Relaxed point defects in LuSc3S8Ag4 (R3m)

Each is one defect in a periodic cell, named by the atoms that it adds and removes. Nearby atoms may have rearranged, and its site needn't be the most stable one. Unless it was free, the lattice is the bulk crystal's, which may come from another functional.

One S vacancy (Ag16Lu4S31Sc12, charge +2), loosely relaxed in r2SCAN:
63
Lattice="-7.5582 -4.3637 6.883 0 8.7274 6.883 -7.5582 4.3637 -6.883" pbc="T T T"
Lu -7.558 4.373 -6.833
Ag -10.174 2.859 -3.224
Ag -4.929 2.856 -3.226
Ag -7.555 7.413 -3.229
S -13.221 1.099 -1.525
S -9.475 1.144 -1.468
S -5.643 1.145 -1.469
S -1.896 1.098 -1.523
S -11.314 4.324 -1.47
S -3.804 4.325 -1.467
S -9.396 7.636 -1.466
S -5.724 7.638 -1.464
S -7.56 10.905 -1.52
Lu -7.558 0.008 0.072
Lu -11.339 6.554 0.076
Lu -3.778 6.556 0.077
Sc -9.679 3.148 0.17
Sc -5.439 3.147 0.17
Sc -7.56 6.82 0.173
S -7.558 2.329 1.3
S -9.33 5.393 1.304
S -5.786 5.392 1.303
S -11.479 2.108 1.421
S -3.64 2.108 1.421
S -7.559 8.902 1.422
Ag -7.563 2.247 3.741
Ag -9.38 5.394 3.741
Ag -5.739 5.402 3.741
Ag -9.458 -1.137 3.79
Ag -5.65 -1.14 3.788
Ag -11.269 2.197 3.833
Ag -3.866 2.194 3.831
Ag -13.256 5.438 3.791
Ag -1.862 5.428 3.792
Ag -7.533 8.622 3.826
Ag -11.35 8.761 3.79
Ag -3.761 8.753 3.791
S -7.558 0.021 5.313
S -9.439 3.281 5.344
S -5.681 3.284 5.345
S -11.326 6.545 5.312
S -7.559 6.535 5.347
S -3.793 6.544 5.314
Sc -9.381 -1.085 6.864
Sc -5.737 -1.085 6.864
Sc -7.559 2.201 6.867
Sc -13.188 5.516 6.862
Sc -9.441 5.455 6.868
Sc -5.679 5.456 6.868
Sc -1.93 5.514 6.862
Sc -11.368 8.677 6.862
Sc -3.751 8.678 6.862
S -7.559 4.372 8.202
S -7.559 -2.125 8.274
S -9.376 1.057 8.253
S -5.741 1.057 8.253
S -11.334 4.453 8.256
S -3.785 4.453 8.253
S -13.187 7.618 8.273
S -9.514 7.601 8.252
S -5.603 7.601 8.251
S -1.934 7.617 8.271
Ag -7.561 4.333 10.638

One Ag vacancy (Ag15Lu4S32Sc12, charge -1), loosely relaxed in r2SCAN:
63
Lattice="-7.5582 -4.3637 6.883 0 8.7274 6.883 -7.5582 4.3637 -6.883" pbc="T T T"
Ag -9.434 3.266 -3.106
Ag -5.684 3.264 -3.105
Ag -7.564 6.512 -3.106
S -13.163 1.129 -1.526
S -9.464 1.116 -1.52
S -5.649 1.116 -1.52
S -1.951 1.133 -1.523
S -11.33 4.344 -1.516
S -3.787 4.34 -1.518
S -7.559 4.367 -1.509
S -9.42 7.647 -1.523
S -5.697 7.645 -1.519
S -7.557 10.846 -1.521
Sc -11.359 0.025 0.003
Sc -3.758 0.023 0.002
Sc -13.22 3.249 0.003
Sc -9.45 3.278 0.003
Sc -5.666 3.277 0.003
Sc -1.894 3.256 0.004
Sc -7.562 6.556 0.004
Sc -9.424 9.831 0
Sc -5.693 9.834 0.003
Lu -7.557 0.005 0.055
Lu -11.334 6.557 0.055
Lu -3.774 6.553 0.056
S -11.322 2.196 1.368
S -3.79 2.195 1.364
S -7.558 2.266 1.386
S -9.382 5.422 1.387
S -5.734 5.425 1.384
S -7.558 8.719 1.364
Ag -9.413 -1.105 3.797
Ag -5.687 -1.13 3.796
Ag -7.561 2.126 3.805
Ag -11.324 2.171 3.793
Ag -3.793 2.174 3.791
Ag -13.222 5.462 3.798
Ag -9.487 5.461 3.806
Ag -5.63 5.459 3.805
Ag -1.874 5.478 3.799
Ag -11.367 8.702 3.796
Ag -7.555 8.714 3.792
Ag -3.735 8.702 3.796
S -9.438 3.282 5.344
S -5.678 3.279 5.344
S -7.556 6.541 5.342
S -7.554 0.006 5.379
S -11.333 6.548 5.38
S -3.783 6.548 5.378
Sc -7.56 2.241 6.913
Sc -9.398 5.433 6.912
Sc -5.715 5.432 6.912
S -7.559 -2.144 8.238
S -13.205 7.629 8.238
S -1.908 7.631 8.235
S -9.382 1.054 8.262
S -5.731 1.053 8.257
S -7.558 4.367 8.265
S -3.774 4.45 8.26
S -11.34 4.45 8.26
S -9.518 7.608 8.26
S -5.597 7.607 8.259
Lu -7.554 4.377 13.634

One Lu vacancy (Ag16Lu3S32Sc12, charge -3), loosely relaxed in r2SCAN:
63
Lattice="-7.5582 -4.3637 6.883 0 8.7274 6.883 -7.5582 4.3637 -6.883" pbc="T T T"
Ag -9.831 3.017 -3.204
Ag -5.219 2.997 -3.221
Ag -7.578 6.779 -3.144
S -13.199 1.115 -1.51
S -9.445 1.12 -1.488
S -5.662 1.119 -1.495
S -1.909 1.115 -1.503
S -11.322 4.372 -1.496
S -7.56 4.388 -1.48
S -3.789 4.369 -1.499
S -9.435 7.64 -1.481
S -5.685 7.636 -1.486
S -7.559 10.878 -1.534
Sc -11.454 -0.009 0.017
Sc -3.659 -0.009 0.014
Sc -9.421 3.312 -0.018
Sc -5.692 3.309 -0.027
Sc -7.558 6.531 0.003
Lu -7.551 0.03 0.057
Lu -11.334 6.556 0.055
Lu -3.777 6.559 0.052
S -11.318 2.213 1.336
S -3.797 2.212 1.335
S -7.553 8.736 1.34
S -7.555 2.281 1.403
S -9.389 5.437 1.415
S -5.725 5.433 1.411
Ag -9.712 -1.373 3.741
Ag -5.337 -1.388 3.732
Ag -13.65 5.257 3.727
Ag -1.541 5.299 3.746
Ag -11.468 2.123 3.759
Ag -7.555 2.07 3.818
Ag -3.621 2.111 3.754
Ag -9.563 5.498 3.826
Ag -5.55 5.488 3.826
Ag -7.56 8.783 3.772
Ag -11.439 9.022 3.758
Ag -3.648 9.032 3.752
S -7.56 0.006 5.371
S -9.421 3.299 5.368
S -5.688 3.297 5.374
S -7.554 6.538 5.37
S -11.335 6.569 5.371
S -3.772 6.565 5.37
Sc -9.356 -1.165 6.901
Sc -5.756 -1.167 6.893
Sc -7.557 2.188 6.903
Sc -9.45 5.475 6.9
Sc -5.662 5.473 6.901
Sc -13.264 5.599 6.889
Sc -1.846 5.6 6.899
S -7.554 -2.174 8.236
S -5.702 1.063 8.246
S -11.357 4.442 8.242
S -3.755 4.438 8.243
S -9.499 7.645 8.248
S -5.61 7.643 8.248
S -13.256 7.674 8.222
S -1.858 7.676 8.223
S -9.411 1.063 8.25
S -7.554 4.382 8.298
Ag -7.56 4.358 10.836

One Lu vacancy (Ag16Lu3S32Sc12, charge -2, atomic moments summing to 0.8 μB), loosely relaxed in r2SCAN:
63
Lattice="-7.5582 -4.3637 6.883 0 8.7274 6.883 -7.5582 4.3637 -6.883" pbc="T T T"
Ag -9.836 3.015 -3.221
Ag -5.213 2.996 -3.237
Ag -7.576 6.792 -3.157
S -13.196 1.116 -1.524
S -9.448 1.117 -1.5
S -5.659 1.114 -1.506
S -1.91 1.117 -1.518
S -11.326 4.36 -1.506
S -7.559 4.377 -1.487
S -3.785 4.36 -1.507
S -9.434 7.629 -1.493
S -5.683 7.626 -1.499
S -7.561 10.888 -1.535
Sc -9.415 3.308 -0.017
Sc -5.696 3.308 -0.025
Sc -7.556 6.516 -0.001
Lu -7.555 0.011 0.061
Lu -11.337 6.553 0.06
Lu -3.782 6.553 0.055
S -11.322 2.199 1.33
S -3.795 2.197 1.331
S -7.553 8.723 1.336
S -7.553 2.263 1.4
S -9.388 5.425 1.414
S -5.725 5.421 1.412
Ag -5.335 -1.359 3.742
Ag -13.643 5.271 3.737
Ag -9.705 -1.323 3.761
Ag -11.436 2.146 3.76
Ag -7.556 2.088 3.819
Ag -3.652 2.137 3.758
Ag -1.556 5.313 3.757
Ag -9.556 5.523 3.826
Ag -5.55 5.507 3.823
Ag -7.557 8.79 3.77
Ag -11.408 9.033 3.77
Ag -3.675 9.057 3.76
S -7.561 0.006 5.373
S -9.424 3.297 5.37
S -5.689 3.294 5.369
S -7.552 6.534 5.363
S -11.336 6.566 5.369
S -3.772 6.564 5.366
Sc -9.355 -1.147 6.921
Sc -5.76 -1.149 6.912
Sc -7.557 2.187 6.907
Sc -9.448 5.467 6.896
Sc -5.663 5.458 6.896
Sc -13.268 5.579 6.874
Sc -1.845 5.577 6.887
Sc -11.443 8.703 6.912
Sc -3.667 8.704 6.909
S -7.556 -2.202 8.224
S -13.269 7.665 8.209
S -1.843 7.666 8.209
S -9.411 1.067 8.258
S -5.706 1.062 8.255
S -11.356 4.444 8.251
S -7.557 4.381 8.316
S -3.756 4.443 8.256
S -9.501 7.627 8.258
S -5.609 7.623 8.252
Ag -7.555 4.416 10.874

One Sc vacancy (Ag16Lu4S32Sc11, charge -3), loosely relaxed in r2SCAN:
63
Lattice="-7.5582 -4.3637 6.883 0 8.7274 6.883 -7.5582 4.3637 -6.883" pbc="T T T"
Ag -7.899 6.189 -3.182
Ag -5.674 3.224 -3.086
Ag -9.484 3.453 -3.124
S -11.281 4.359 -1.555
S -9.478 1.131 -1.509
S -5.664 1.113 -1.485
S -1.931 1.161 -1.503
S -3.814 4.346 -1.507
S -7.542 4.367 -1.461
S -9.431 7.692 -1.512
S -5.741 7.706 -1.498
S -7.587 10.88 -1.482
Sc -3.77 0.044 0.03
Sc -11.375 0.117 0.017
Sc -9.555 3.277 0.031
Sc -5.668 3.321 0.026
Sc -7.566 6.599 -0.032
Sc -5.7 9.823 0.007
Lu -7.575 0.04 0.097
S -3.803 2.232 1.35
S -11.301 2.175 1.355
S -7.561 2.315 1.381
S -9.409 5.472 1.368
S -5.735 5.479 1.388
S -7.582 8.75 1.384
Ag -9.234 -0.846 3.744
Ag -3.399 1.829 3.688
Ag -10.804 1.85 3.671
Ag -7.723 1.868 3.74
Ag -11.57 8.468 3.733
Ag -5.701 5.328 3.809
Ag -9.405 5.495 3.789
Ag -1.962 5.484 3.8
Ag -13.184 5.644 3.779
Ag -7.73 8.769 3.809
Ag -3.661 8.783 3.822
Ag -5.703 -1.102 3.999
S -13.179 9.74 5.279
S -7.6 0.038 5.409
S -9.441 3.339 5.365
S -5.725 3.299 5.373
S -11.329 6.518 5.425
S -7.561 6.56 5.399
S -3.808 6.577 5.394
Lu -7.544 -4.226 6.904
Sc -9.392 -1.065 6.922
Lu -3.862 2.139 6.902
Lu -11.378 2.233 6.852
Sc -7.528 2.155 6.922
Sc -9.47 5.459 6.908
Sc -5.681 5.458 6.913
Sc -1.896 5.471 6.89
S -7.592 4.398 8.231
S -3.77 4.435 8.24
S -1.925 7.621 8.234
S -7.626 -2.078 8.267
S -9.458 1.122 8.265
S -5.761 1.165 8.282
S -11.363 4.44 8.287
S -13.201 7.636 8.258
S -9.536 7.605 8.254
S -5.617 7.63 8.33
Ag -7.066 4.063 10.56

One interstitial S atom (Ag16Lu4S33Sc12, charge -2), relaxed in r2SCAN:
65
Lattice="-7.5582 -4.3637 6.883 0 8.7274 6.883 -7.5582 4.3637 -6.883" pbc="T T T"
Lu -7.456 4.462 -6.589
S -7.259 4.666 -3.922
Ag -7.922 7.022 -3.289
Ag -5.702 2.798 -3.23
Ag -8.917 2.981 -3.088
S -1.823 1.111 -1.518
S -13.177 1.16 -1.52
S -9.395 1.162 -1.456
S -11.206 4.351 -1.487
S -3.834 4.353 -1.529
S -5.722 7.635 -1.526
S -7.522 10.966 -1.479
S -5.59 1.135 -1.419
S -9.382 7.702 -1.442
S -7.541 4.383 -1.01
Sc -3.707 0.033 -0.008
Lu -7.507 0.022 0.088
Sc -7.525 6.553 0.149
Sc -9.395 3.298 0.202
Sc -5.654 3.327 0.168
S -3.649 2.23 1.343
S -11.374 2.173 1.381
S -7.51 8.809 1.367
S -7.504 2.201 1.513
S -9.446 5.521 1.481
S -5.58 5.53 1.459
Ag -12.567 1.48 3.477
Ag -3.192 1.695 3.647
Ag -10.111 -1.434 3.657
Ag -1.546 5.403 3.716
Ag -11.782 8.471 3.699
Ag -5.643 -0.907 3.795
Ag -13.426 5.371 3.768
Ag -3.584 8.762 3.757
Ag -7.478 9.097 3.766
Ag -7.456 2.252 3.882
Ag -9.36 5.47 3.86
Ag -5.577 5.514 3.854
S -7.499 0.112 5.283
S -11.279 6.526 5.264
S -3.724 6.591 5.335
S -9.356 3.348 5.366
S -5.631 3.362 5.381
S -7.497 6.587 5.392
Sc -9.429 -0.979 6.702
Sc -5.585 -0.974 6.809
Lu -11.29 2.229 6.783
Sc -13.167 5.414 6.795
Sc -11.265 8.772 6.782
Lu -3.758 2.238 6.888
Sc -7.515 2.257 6.864
Sc -9.387 5.476 6.869
Sc -5.624 5.497 6.884
Sc -1.854 5.523 6.869
S -7.547 -1.762 8.016
S -12.91 7.47 8.059
S -9.38 1.135 8.195
S -11.281 4.426 8.219
S -9.457 7.63 8.242
S -2.017 7.577 8.207
S -5.678 1.14 8.252
S -7.514 4.428 8.261
S -3.733 4.487 8.255
S -5.541 7.635 8.274
Ag -7.378 4.354 10.689

One interstitial S atom (Ag16Lu4S33Sc12, charge -1, atomic moments summing to 0.7 μB), loosely relaxed in r2SCAN:
65
Lattice="-7.5582 -4.3637 6.883 0 8.7274 6.883 -7.5582 4.3637 -6.883" pbc="T T T"
Lu -7.465 4.431 -6.588
S -7.302 5.019 -3.917
Ag -7.947 7.439 -3.361
Ag -5.718 2.975 -3.166
Ag -8.964 3.17 -3.057
S -13.184 1.124 -1.496
S -9.402 1.144 -1.481
S -5.582 1.117 -1.473
S -1.823 1.077 -1.491
S -11.195 4.348 -1.529
S -3.822 4.327 -1.547
S -5.723 7.642 -1.53
S -9.378 7.703 -1.421
S -7.522 10.95 -1.444
S -7.516 4.31 -1.129
Sc -13.085 3.37 -0.111
Sc -3.714 0.003 0.005
Lu -11.288 6.572 0.031
Sc -9.411 9.853 0.03
Lu -7.503 -0.008 0.054
Sc -7.51 6.538 0.107
Sc -9.398 3.256 0.171
Sc -5.624 3.271 0.152
S -3.64 2.197 1.346
S -11.35 2.157 1.362
S -5.599 5.479 1.42
S -7.495 8.765 1.371
S -7.492 2.183 1.48
S -9.386 5.468 1.452
Ag -12.453 1.529 3.504
Ag -10.014 -1.45 3.677
Ag -3.197 1.825 3.692
Ag -1.753 5.657 3.745
Ag -11.822 8.422 3.712
Ag -5.672 -0.92 3.778
Ag -13.422 5.408 3.776
Ag -9.34 5.431 3.845
Ag -5.609 5.454 3.831
Ag -3.606 8.739 3.77
Ag -7.552 9.115 3.762
Ag -7.459 2.214 3.868
S -7.504 0.061 5.299
S -11.28 6.508 5.299
S -3.722 6.563 5.35
S -9.352 3.316 5.358
S -5.617 3.321 5.382
S -7.49 6.552 5.367
Sc -9.444 -1.006 6.713
Lu -11.295 2.216 6.774
Sc -13.156 5.404 6.829
Sc -11.26 8.74 6.798
Sc -7.511 2.222 6.862
Sc -9.368 5.451 6.865
Sc -5.637 5.468 6.885
S -7.505 -1.792 8.014
S -12.95 7.475 8.143
S -9.381 1.108 8.198
S -5.67 1.104 8.248
S -11.268 4.404 8.226
S -9.453 7.606 8.237
S -7.508 4.382 8.261
S -3.743 4.45 8.269
S -5.544 7.616 8.261
S -1.993 7.563 8.267
Ag -7.403 4.313 10.695

One interstitial Ag atom (Ag17Lu4S32Sc12, charge +1), relaxed in r2SCAN:
65
Lattice="-7.5582 -4.3637 6.883 0 8.7274 6.883 -7.5582 4.3637 -6.883" pbc="T T T"
Lu -7.516 4.346 -6.805
Ag -9.335 3.206 -3.055
Ag -5.711 3.194 -3.056
Ag -7.538 6.58 -3.073
S -13.17 1.093 -1.483
S -9.452 1.09 -1.473
S -5.589 1.086 -1.475
S -1.866 1.087 -1.479
S -11.286 4.321 -1.479
S -3.758 4.322 -1.483
S -7.52 4.351 -1.481
S -9.396 7.627 -1.495
S -5.643 7.626 -1.492
S -7.52 10.848 -1.481
Sc -7.523 6.537 -0.054
Sc -9.41 3.238 0.035
Sc -5.627 3.238 0.029
Sc -13.192 3.251 0.038
Sc -1.853 3.255 0.037
Sc -9.417 9.797 0.038
Sc -11.308 -0.005 0.066
Lu -7.52 -0.017 0.084
Sc -3.729 -0.007 0.066
Lu -11.305 6.537 0.075
Lu -3.726 6.527 0.075
S -11.302 2.174 1.389
S -3.735 2.174 1.387
S -7.518 2.259 1.417
S -9.332 5.405 1.418
S -5.706 5.403 1.419
S -7.515 8.689 1.394
Ag -7.502 6.565 3.06
Ag -5.016 5.165 3.747
Ag -7.527 9.411 3.733
Ag -9.499 -1.117 3.836
Ag -5.615 -1.052 3.837
Ag -7.463 1.964 3.812
Ag -3.937 2.098 3.801
Ag -11.15 2.167 3.81
Ag -9.985 5.157 3.754
Ag -13.168 5.392 3.829
Ag -1.851 5.401 3.831
Ag -11.426 8.687 3.836
Ag -3.612 8.715 3.831
S -7.524 -0.029 5.418
S -9.372 3.257 5.406
S -5.664 3.259 5.405
S -11.319 6.534 5.431
S -3.715 6.539 5.435
S -7.518 6.476 5.492
Sc -7.522 2.153 6.943
Sc -13.181 5.439 6.92
Sc -9.405 5.432 6.942
Sc -5.63 5.432 6.942
S -7.522 -2.128 8.288
S -9.349 1.03 8.303
S -5.687 1.033 8.299
S -7.516 4.333 8.28
S -11.32 4.407 8.304
S -3.721 4.413 8.31
S -13.126 7.578 8.304
S -9.473 7.589 8.305
S -5.562 7.585 8.305
S -1.907 7.577 8.302
Ag -7.486 4.269 10.708

One interstitial Lu atom (Ag16Lu5S32Sc12, charge +3), relaxed in r2SCAN:
65
Lattice="-7.5582 -4.3637 6.883 0 8.7274 6.883 -7.5582 4.3637 -6.883" pbc="T T T"
Lu -7.551 4.373 -6.702
Ag -9.114 3.418 -3.024
Ag -5.989 3.413 -3.021
Ag -7.537 6.129 -3.04
S -13.229 1.101 -1.41
S -1.889 1.101 -1.404
S -9.471 1.172 -1.414
S -5.645 1.171 -1.413
S -11.268 4.308 -1.411
S -3.848 4.308 -1.409
S -9.356 7.625 -1.421
S -5.753 7.622 -1.417
S -7.561 10.919 -1.41
S -7.556 4.357 -1.199
Sc -11.348 0.004 0.093
Sc -3.776 0.006 0.098
Sc -13.234 3.284 0.085
Sc -1.883 3.289 0.09
Sc -9.448 9.831 0.096
Sc -5.668 9.838 0.09
Sc -9.495 3.243 0.195
Sc -5.621 3.237 0.196
Sc -7.562 6.607 0.181
S -11.366 2.173 1.459
S -3.749 2.174 1.463
S -7.556 8.763 1.45
S -9.366 5.409 1.637
S -5.755 5.41 1.635
S -7.56 2.276 1.66
Ag -7.548 0.216 3.132
Ag -11.094 6.386 3.137
Ag -4.057 6.382 3.154
Lu -7.565 4.363 3.545
Ag -9.873 -1.328 3.818
Ag -5.233 -1.339 3.816
Ag -11.941 1.839 3.775
Ag -3.107 1.811 3.759
Ag -13.633 5.25 3.813
Ag -1.507 5.272 3.823
Ag -11.389 9.126 3.83
Ag -3.716 9.126 3.828
Ag -7.557 9.24 3.807
S -9.374 3.325 5.302
S -5.751 3.328 5.303
S -7.56 6.478 5.295
S -7.56 -0.015 5.541
S -11.364 6.567 5.534
S -3.751 6.57 5.54
Lu -3.817 2.224 6.84
Lu -11.299 2.212 6.86
Sc -7.561 2.22 6.879
Sc -9.42 5.448 6.87
Sc -5.702 5.448 6.873
Lu -7.558 8.697 6.876
S -9.427 1.113 8.315
S -5.685 1.115 8.306
S -11.317 4.393 8.307
S -7.559 4.374 8.262
S -3.804 4.393 8.309
S -9.453 7.612 8.318
S -5.666 7.61 8.321
S -7.559 -2.075 8.374
S -13.145 7.594 8.378
S -1.967 7.597 8.374
Ag -7.59 4.327 10.711

One interstitial Lu atom (Ag16Lu5S32Sc12, charge +2, atomic moments summing to 0.6 μB), relaxed in r2SCAN:
65
Lattice="-7.5582 -4.3637 6.883 0 8.7274 6.883 -7.5582 4.3637 -6.883" pbc="T T T"
Lu -7.556 4.37 -6.697
Ag -9.089 3.427 -3.034
Ag -6.008 3.422 -3.032
Ag -7.543 6.121 -3.041
S -13.23 1.101 -1.41
S -1.886 1.103 -1.409
S -9.474 1.184 -1.399
S -5.64 1.183 -1.399
S -11.264 4.299 -1.405
S -3.852 4.299 -1.401
S -9.355 7.62 -1.411
S -5.759 7.617 -1.411
S -7.559 10.919 -1.42
S -7.557 4.354 -1.185
Sc -11.342 0.005 0.087
Sc -3.773 0.007 0.089
Sc -13.227 3.282 0.084
Sc -1.888 3.282 0.087
Sc -9.441 9.82 0.085
Sc -5.672 9.82 0.08
Sc -9.488 3.247 0.213
Sc -5.629 3.245 0.214
Sc -7.558 6.595 0.196
S -11.371 2.169 1.475
S -3.745 2.169 1.478
S -7.556 8.768 1.468
S -7.56 2.264 1.675
S -9.37 5.411 1.658
S -5.75 5.409 1.66
Ag -7.555 0.199 3.125
Ag -11.119 6.398 3.135
Ag -4.025 6.401 3.147
Lu -7.561 4.363 3.541
Ag -9.897 -1.326 3.807
Ag -5.223 -1.334 3.808
Ag -11.93 1.84 3.792
Ag -3.145 1.826 3.784
Ag -13.647 5.223 3.807
Ag -1.49 5.24 3.811
Ag -11.364 9.152 3.821
Ag -3.743 9.154 3.819
Ag -7.557 9.318 3.808
S -9.376 3.322 5.302
S -5.742 3.325 5.298
S -7.558 6.471 5.273
S -7.559 -0.026 5.531
S -11.365 6.569 5.532
S -3.751 6.569 5.538
Lu -11.303 2.209 6.868
Sc -7.557 2.214 6.858
Lu -3.817 2.21 6.856
Sc -9.415 5.452 6.858
Sc -5.704 5.451 6.862
Lu -7.558 8.692 6.867
S -9.412 1.107 8.306
S -5.701 1.106 8.306
S -11.311 4.398 8.301
S -7.56 4.369 8.259
S -3.805 4.395 8.301
S -9.456 7.606 8.311
S -5.66 7.608 8.312
S -7.557 -2.075 8.373
S -13.14 7.586 8.369
S -1.975 7.588 8.371
Ag -7.583 4.352 10.708

One interstitial Sc atom (Ag16Lu4S32Sc13, charge +3), loosely relaxed in r2SCAN:
65
Lattice="-7.5582 -4.3637 6.883 0 8.7274 6.883 -7.5582 4.3637 -6.883" pbc="T T T"
Lu -7.564 4.378 -6.704
Ag -9.126 3.411 -3.022
Ag -5.979 3.409 -3.02
Ag -7.55 6.11 -3.047
S -13.23 1.099 -1.408
S -1.891 1.102 -1.41
S -9.476 1.173 -1.418
S -5.639 1.171 -1.419
S -11.273 4.303 -1.42
S -3.842 4.307 -1.416
S -9.36 7.629 -1.426
S -5.759 7.628 -1.426
S -7.558 10.924 -1.414
S -7.558 4.359 -1.201
Sc -11.341 0.01 0.096
Sc -3.774 0.013 0.097
Sc -13.228 3.288 0.083
Sc -1.887 3.284 0.086
Sc -9.443 9.83 0.091
Sc -5.671 9.83 0.089
Sc -9.492 3.249 0.21
Sc -5.627 3.243 0.207
Sc -7.561 6.604 0.194
S -11.369 2.175 1.462
S -3.751 2.177 1.464
S -7.557 8.766 1.454
S -9.351 5.404 1.638
S -5.765 5.403 1.631
S -7.561 2.303 1.666
Ag -7.536 0.298 3.153
Ag -11.03 6.33 3.172
Ag -4.107 6.315 3.185
Sc -7.558 4.353 3.707
Ag -5.262 -1.354 3.805
Ag -9.829 -1.339 3.808
Ag -11.983 1.824 3.769
Ag -3.115 1.814 3.763
Ag -13.62 5.271 3.809
Ag -1.499 5.276 3.807
Ag -11.419 9.084 3.819
Ag -3.69 9.077 3.819
Ag -7.557 9.354 3.788
S -7.562 6.434 5.249
S -9.342 3.344 5.257
S -5.774 3.343 5.261
S -7.561 -0.023 5.539
S -11.373 6.575 5.536
S -3.744 6.576 5.54
Lu -11.329 2.207 6.867
Sc -7.56 2.212 6.875
Lu -3.789 2.196 6.863
Sc -9.423 5.453 6.867
Sc -5.699 5.455 6.869
Lu -7.557 8.713 6.872
S -7.56 4.37 8.249
S -9.431 1.12 8.297
S -5.691 1.121 8.297
S -11.31 4.396 8.292
S -3.808 4.392 8.291
S -9.446 7.609 8.302
S -5.668 7.611 8.305
S -7.555 -2.07 8.371
S -13.151 7.597 8.369
S -1.97 7.596 8.373
Ag -7.571 4.346 10.702

One interstitial Sc atom (Ag16Lu4S32Sc13, charge +2, atomic moments summing to 0.6 μB), loosely relaxed in r2SCAN:
65
Lattice="-7.5582 -4.3637 6.883 0 8.7274 6.883 -7.5582 4.3637 -6.883" pbc="T T T"
Lu -7.556 4.373 -6.706
Ag -9.111 3.423 -3.024
Ag -5.995 3.417 -3.021
Ag -7.547 6.109 -3.042
S -13.233 1.101 -1.407
S -1.883 1.104 -1.406
S -9.48 1.176 -1.415
S -5.637 1.176 -1.408
S -11.271 4.304 -1.416
S -3.847 4.301 -1.416
S -9.359 7.628 -1.416
S -5.753 7.627 -1.418
S -7.559 10.922 -1.418
S -7.559 4.362 -1.19
Sc -11.338 0.009 0.095
Sc -3.777 0.013 0.093
Sc -13.228 3.286 0.087
Sc -1.894 3.292 0.09
Sc -9.448 9.821 0.087
Sc -5.666 9.822 0.087
Sc -9.483 3.244 0.221
Sc -5.632 3.251 0.223
Sc -7.557 6.594 0.212
S -11.372 2.173 1.472
S -3.746 2.174 1.475
S -7.557 8.768 1.461
S -9.369 5.402 1.629
S -5.751 5.409 1.632
S -7.56 2.276 1.662
Ag -7.552 0.27 3.148
Ag -11.041 6.336 3.174
Ag -4.088 6.336 3.182
Sc -7.56 4.359 3.658
Ag -9.87 -1.335 3.804
Ag -5.246 -1.343 3.803
Ag -11.953 1.834 3.786
Ag -3.142 1.832 3.783
Ag -13.63 5.244 3.804
Ag -1.495 5.253 3.807
Ag -11.399 9.102 3.827
Ag -3.717 9.106 3.824
Ag -7.555 9.372 3.792
S -7.546 6.448 5.25
S -9.367 3.335 5.275
S -5.75 3.34 5.267
S -7.56 -0.039 5.53
S -11.378 6.581 5.535
S -3.741 6.581 5.541
Sc -7.558 2.219 6.815
Sc -9.412 5.448 6.834
Lu -11.305 2.212 6.871
Lu -3.81 2.214 6.866
Sc -5.703 5.441 6.854
Lu -7.563 8.7 6.864
S -7.564 4.358 8.236
S -9.411 1.117 8.299
S -5.702 1.113 8.295
S -11.308 4.401 8.299
S -3.802 4.398 8.303
S -9.454 7.604 8.303
S -5.666 7.608 8.302
S -7.561 -2.075 8.372
S -13.146 7.594 8.372
S -1.969 7.594 8.37
Ag -7.573 4.346 10.69

S in place of one Ag atom (Ag15Lu4S33Sc12, charge +3), relaxed in r2SCAN:
64
Lattice="-7.5582 -4.3637 6.883 0 8.7274 6.883 -7.5582 4.3637 -6.883" pbc="T T T"
Ag -9.363 3.289 -3.112
Ag -5.744 3.259 -3.11
Ag -7.565 6.554 -3.05
S -9.469 1.069 -1.525
S -5.68 1.077 -1.509
S -11.309 4.305 -1.521
S -3.814 4.296 -1.523
S -7.562 4.371 -1.517
S -9.445 7.707 -1.529
S -5.67 7.67 -1.504
S -13.128 1.128 -1.379
S -1.982 1.079 -1.407
Sc -9.438 3.248 0.029
Sc -5.694 3.249 0.033
Lu -11.352 6.456 0.045
Sc -7.564 6.536 0.027
Sc -11.323 -0.016 0.09
Sc -3.808 -0.019 0.057
Sc -13.187 3.211 0.071
Sc -1.932 3.179 0.054
Lu -3.763 6.438 0.065
S -7.562 8.804 1.236
S -3.839 2.139 1.408
S -11.284 2.155 1.419
S -7.565 2.179 1.377
S -9.373 5.41 1.392
S -5.759 5.409 1.399
Ag -7.574 9.476 3.598
Ag -9.537 -1.184 3.839
Ag -5.613 -0.966 3.817
Ag -11.336 2.213 3.84
Ag -7.583 2.4 3.774
Ag -3.807 2.385 3.814
Ag -9.4 5.412 3.812
Ag -5.677 5.445 3.817
Ag -3.748 9.285 3.779
Ag -13.132 5.453 3.87
Ag -2.033 5.586 3.855
Ag -11.445 9.057 3.853
S -7.565 -0.122 5.346
S -9.4 3.231 5.419
S -5.721 3.227 5.397
S -7.564 6.425 5.409
S -11.324 6.517 5.393
S -3.81 6.51 5.414
Sc -7.568 1.906 6.822
Lu -7.557 -4.34 6.88
Sc -5.665 5.423 6.855
Sc -9.479 5.453 6.852
Lu -7.564 8.66 6.914
Sc -13.005 5.325 7.013
Sc -2.124 5.327 7.027
S -7.585 4.103 8.234
S -13.211 7.524 8.22
S -1.915 7.534 8.217
S -7.56 -2.187 8.293
S -9.392 0.952 8.308
S -5.721 0.983 8.31
S -11.223 4.305 8.348
S -9.483 7.522 8.3
S -5.643 7.501 8.295
S -3.899 4.307 8.355
S -7.215 4.346 10.231
S -7.517 2.656 11.333
